Relaxed structures from a DFT study of MoF6 adsorbed on Mo(110) precovered with 10.7 Si per nm²

They can include metastable forms and reference structures, such as a clean host or a free molecule. Learned potentials proposed many of the starting structures, and made any amorphous part.

A slab (F6Mo65Si12, net moment 2.1 μB), relaxed in rev-vdW-DF2 with the first 32 atoms held:
83
Lattice="10.9074 0 0 -3.6358 10.2836 0 0 0 27.5" pbc="T T F"
Mo 0 0 6
Mo 2.727 0 6
Mo 5.454 0 6
Mo 8.181 0 6
Mo -0.909 2.571 6
Mo 1.818 2.571 6
Mo 4.545 2.571 6
Mo 7.272 2.571 6
Mo -1.818 5.142 6
Mo 0.909 5.142 6
Mo 3.636 5.142 6
Mo 6.363 5.142 6
Mo -2.727 7.713 6
Mo 0 7.713 6
Mo 2.727 7.713 6
Mo 5.454 7.713 6
Mo 0.909 1.285 8.226
Mo 3.636 1.285 8.226
Mo 6.363 1.285 8.226
Mo 9.089 1.285 8.226
Mo 0 3.856 8.226
Mo 2.727 3.856 8.226
Mo 5.454 3.856 8.226
Mo 8.181 3.856 8.226
Mo -0.909 6.427 8.226
Mo 1.818 6.427 8.226
Mo 4.545 6.427 8.226
Mo 7.272 6.427 8.226
Mo -1.818 8.998 8.226
Mo 0.909 8.998 8.226
Mo 3.636 8.998 8.226
Mo 6.363 8.998 8.226
Mo 2.73 0.009 10.431
Mo 4.537 2.565 10.431
Mo 9.982 2.566 10.429
Mo 0.909 5.158 10.429
Mo 2.735 7.703 10.421
Mo 4.557 10.279 10.421
Mo 0.008 0.003 10.484
Mo 5.45 0.002 10.487
Mo 1.816 2.572 10.458
Mo 7.268 2.57 10.451
Mo 3.636 5.134 10.484
Mo 6.37 5.143 10.453
Mo 9.085 5.145 10.51
Mo 0 7.716 10.451
Mo 5.472 7.7 10.459
Mo 8.181 7.705 10.453
Mo 3.595 1.314 12.624
Mo 9.032 1.302 12.613
Mo 0.061 3.813 12.556
Mo 5.491 3.799 12.587
Mo 1.782 6.476 12.614
Mo -1.751 8.982 12.587
Mo 3.679 8.968 12.55
Mo 0.913 1.3 12.724
Mo 6.352 1.267 12.729
Mo 2.713 3.848 12.725
Mo 4.519 6.437 12.742
Mo 7.24 6.45 12.742
Mo 0.922 9.015 12.729
Mo 6.345 9.018 12.741
Mo 8.181 3.846 12.765
Mo -0.898 6.43 12.766
Si 6.042 5.187 14.499
Si 8.03 8.001 14.499
Si 2.526 0.038 14.62
Si 9.932 2.644 14.576
Si 4.442 2.748 14.619
Si 0.817 5.18 14.577
Si 2.653 7.975 14.627
Si 4.273 10.267 14.627
Si 10.348 0.283 14.844
Si -1.578 4.971 14.757
Si 3.182 5.574 14.844
Si 4.954 0.354 14.852
F 6.181 5.138 16.182
F -2.785 7.885 16.183
F 8.846 5.314 16.44
Mo 7.427 6.316 17.654
F 5.915 7.387 17.661
F 7.173 4.846 18.771
F -2.18 7.047 18.771

A slab (F6Mo65Si12, net moment 1.7 μB), relaxed in rev-vdW-DF2 with the first 32 atoms held:
83
Lattice="10.9074 0 0 -3.6358 10.2836 0 0 0 27.5" pbc="T T F"
Mo 0 0 6
Mo 2.727 0 6
Mo 5.454 0 6
Mo 8.181 0 6
Mo -0.909 2.571 6
Mo 1.818 2.571 6
Mo 4.545 2.571 6
Mo 7.272 2.571 6
Mo -1.818 5.142 6
Mo 0.909 5.142 6
Mo 3.636 5.142 6
Mo 6.363 5.142 6
Mo -2.727 7.713 6
Mo 0 7.713 6
Mo 2.727 7.713 6
Mo 5.454 7.713 6
Mo 0.909 1.285 8.226
Mo 3.636 1.285 8.226
Mo 6.363 1.285 8.226
Mo 9.089 1.285 8.226
Mo 0 3.856 8.226
Mo 2.727 3.856 8.226
Mo 5.454 3.856 8.226
Mo 8.181 3.856 8.226
Mo -0.909 6.427 8.226
Mo 1.818 6.427 8.226
Mo 4.545 6.427 8.226
Mo 7.272 6.427 8.226
Mo -1.818 8.998 8.226
Mo 0.909 8.998 8.226
Mo 3.636 8.998 8.226
Mo 6.363 8.998 8.226
Mo 1.822 2.568 10.412
Mo 4.552 2.563 10.424
Mo 9.998 2.567 10.423
Mo 0.913 5.144 10.423
Mo 6.357 5.155 10.438
Mo 8.166 7.713 10.438
Mo -0.899 10.28 10.424
Mo 8.19 0.008 10.455
Mo 7.273 2.572 10.462
Mo 3.642 5.144 10.487
Mo 9.086 5.145 10.489
Mo -0.001 7.711 10.462
Mo 2.723 7.701 10.455
Mo 5.44 7.722 10.474
Mo 1.837 10.27 10.5
Mo 7.272 10.277 10.487
Mo 3.6 1.311 12.602
Mo 9.072 1.346 12.642
Mo 0.031 3.834 12.577
Mo 5.509 3.815 12.585
Mo 1.755 6.423 12.642
Mo 7.232 6.455 12.619
Mo -1.761 8.959 12.585
Mo 0.926 1.316 12.665
Mo 6.364 1.299 12.746
Mo 2.704 3.83 12.665
Mo 8.188 3.87 12.729
Mo -0.919 6.416 12.729
Mo 0.897 8.992 12.746
Mo 3.688 8.961 12.661
Mo 4.54 6.4 12.791
Mo 6.387 9.011 12.791
Si 8.122 0.049 14.497
Si 2.661 7.752 14.497
Si 2.494 0.037 14.617
Si 4.432 2.778 14.617
Si 6.247 5.1 14.606
Si -2.726 7.836 14.606
Si -0.823 2.678 14.656
Si 0.837 5.025 14.656
Si -0.079 0.312 14.791
Si 4.883 0.404 14.803
Si 3.316 5.112 14.791
Si 8.64 5.46 14.85
F 7.985 0.112 16.177
F 2.556 7.86 16.177
F 5.153 7.926 16.553
Mo 3.968 8.763 17.741
F 2.459 9.83 17.907
F 3.607 7.364 18.909
F 5.167 9.571 18.909

A slab (F6Mo65Si12, net moment 1.7 μB), relaxed in rev-vdW-DF2 with the first 32 atoms held:
83
Lattice="10.9074 0 0 -3.6358 10.2836 0 0 0 27.5" pbc="T T F"
Mo 0 0 6
Mo 2.727 0 6
Mo 5.454 0 6
Mo 8.181 0 6
Mo -0.909 2.571 6
Mo 1.818 2.571 6
Mo 4.545 2.571 6
Mo 7.272 2.571 6
Mo -1.818 5.142 6
Mo 0.909 5.142 6
Mo 3.636 5.142 6
Mo 6.363 5.142 6
Mo -2.727 7.713 6
Mo 0 7.713 6
Mo 2.727 7.713 6
Mo 5.454 7.713 6
Mo 0.909 1.285 8.226
Mo 3.636 1.285 8.226
Mo 6.363 1.285 8.226
Mo 9.089 1.285 8.226
Mo 0 3.856 8.226
Mo 2.727 3.856 8.226
Mo 5.454 3.856 8.226
Mo 8.181 3.856 8.226
Mo -0.909 6.427 8.226
Mo 1.818 6.427 8.226
Mo 4.545 6.427 8.226
Mo 7.272 6.427 8.226
Mo -1.818 8.998 8.226
Mo 0.909 8.998 8.226
Mo 3.636 8.998 8.226
Mo 6.363 8.998 8.226
Mo 2.723 0.008 10.438
Mo 8.184 0 10.443
Mo -0.908 2.568 10.443
Mo 4.551 2.56 10.419
Mo 6.375 5.14 10.419
Mo 0.909 5.151 10.433
Mo 2.718 7.709 10.433
Mo 8.171 7.714 10.438
Mo 10.905 0.001 10.499
Mo 1.816 2.576 10.454
Mo 7.288 2.56 10.451
Mo -1.811 5.145 10.488
Mo 3.631 5.145 10.487
Mo -0.006 7.717 10.466
Mo 5.449 7.713 10.454
Mo 1.817 10.276 10.488
Mo 5.503 3.821 12.542
Mo 3.611 1.339 12.615
Mo 0.063 3.834 12.598
Mo 7.212 6.433 12.615
Mo 1.774 6.459 12.63
Mo 3.678 8.946 12.598
Mo -1.783 8.973 12.615
Mo 0.932 1.302 12.737
Mo 6.346 1.285 12.742
Mo 9.063 1.304 12.692
Mo 2.743 3.873 12.728
Mo 8.175 3.873 12.742
Mo -0.909 6.446 12.728
Mo 4.534 6.407 12.728
Mo 0.891 8.992 12.729
Mo 6.355 8.971 12.737
Si 7.98 0.031 14.49
Si 9.902 2.749 14.49
Si 2.701 0.047 14.586
Si 4.497 2.831 14.629
Si 6.101 5.1 14.629
Si 0.716 5.173 14.624
Si 8.128 7.722 14.586
Si 2.633 7.885 14.624
Si 5.047 0.421 14.85
Si 8.557 5.385 14.85
Si 3.143 5.49 14.843
Si -3.325 10.064 14.79
F -0.91 2.641 16.167
F 4.478 10.261 16.167
F 7.401 2.48 16.566
Mo 8.615 1.621 17.708
F 10.132 0.548 17.764
F 7.462 0.774 18.893
F 9.03 2.99 18.894

A slab (F6Mo65Si12, net moment 2.1 μB), relaxed in rev-vdW-DF2 with the first 32 atoms held:
83
Lattice="10.9074 0 0 -3.6358 10.2836 0 0 0 27.5" pbc="T T F"
Mo 0 0 6
Mo 2.727 0 6
Mo 5.454 0 6
Mo 8.181 0 6
Mo -0.909 2.571 6
Mo 1.818 2.571 6
Mo 4.545 2.571 6
Mo 7.272 2.571 6
Mo -1.818 5.142 6
Mo 0.909 5.142 6
Mo 3.636 5.142 6
Mo 6.363 5.142 6
Mo -2.727 7.713 6
Mo 0 7.713 6
Mo 2.727 7.713 6
Mo 5.454 7.713 6
Mo 0.909 1.285 8.226
Mo 3.636 1.285 8.226
Mo 6.363 1.285 8.226
Mo 9.089 1.285 8.226
Mo 0 3.856 8.226
Mo 2.727 3.856 8.226
Mo 5.454 3.856 8.226
Mo 8.181 3.856 8.226
Mo -0.909 6.427 8.226
Mo 1.818 6.427 8.226
Mo 4.545 6.427 8.226
Mo 7.272 6.427 8.226
Mo -1.818 8.998 8.226
Mo 0.909 8.998 8.226
Mo 3.636 8.998 8.226
Mo 6.363 8.998 8.226
Mo -0.896 2.565 10.421
Mo 4.545 2.566 10.421
Mo 7.282 2.564 10.411
Mo 6.368 5.143 10.421
Mo 0.905 5.158 10.436
Mo 2.71 7.711 10.436
Mo 4.555 10.273 10.421
Mo 2.732 0.012 10.461
Mo 1.819 2.575 10.454
Mo -1.813 5.144 10.485
Mo 3.63 5.146 10.487
Mo -0.016 7.724 10.48
Mo 5.45 7.711 10.454
Mo 8.171 7.704 10.461
Mo -3.613 10.267 10.51
Mo 1.818 10.278 10.485
Mo 9.027 1.33 12.563
Mo 3.625 1.354 12.632
Mo 0.058 3.811 12.571
Mo 5.489 3.831 12.558
Mo 7.203 6.415 12.632
Mo 1.779 6.455 12.618
Mo 3.698 8.959 12.572
Mo 6.377 1.309 12.676
Mo 8.163 3.836 12.676
Mo 2.737 3.868 12.727
Mo 4.537 6.414 12.727
Mo -1.752 8.951 12.679
Mo 0.898 1.284 12.789
Mo -0.908 6.403 12.792
Mo 0.933 9.006 12.792
Mo 6.36 9.009 12.789
Si 2.713 0.053 14.498
Si 8.124 7.708 14.498
Si 7.948 -0.001 14.619
Si -0.986 2.79 14.619
Si 0.799 5.078 14.599
Si 2.75 7.838 14.599
Si 10.336 0.404 14.745
Si 4.616 2.719 14.652
Si 6.246 5.025 14.652
Si 5.324 0.351 14.79
Si 8.715 5.148 14.79
Si 3.191 5.457 14.847
F 2.528 0.131 16.185
F 7.987 7.857 16.185
F 10.746 0.116 16.456
Mo -2.407 9.414 17.716
F -0.905 8.349 17.907
F 1.426 0.637 18.797
F 7.146 8.728 18.798
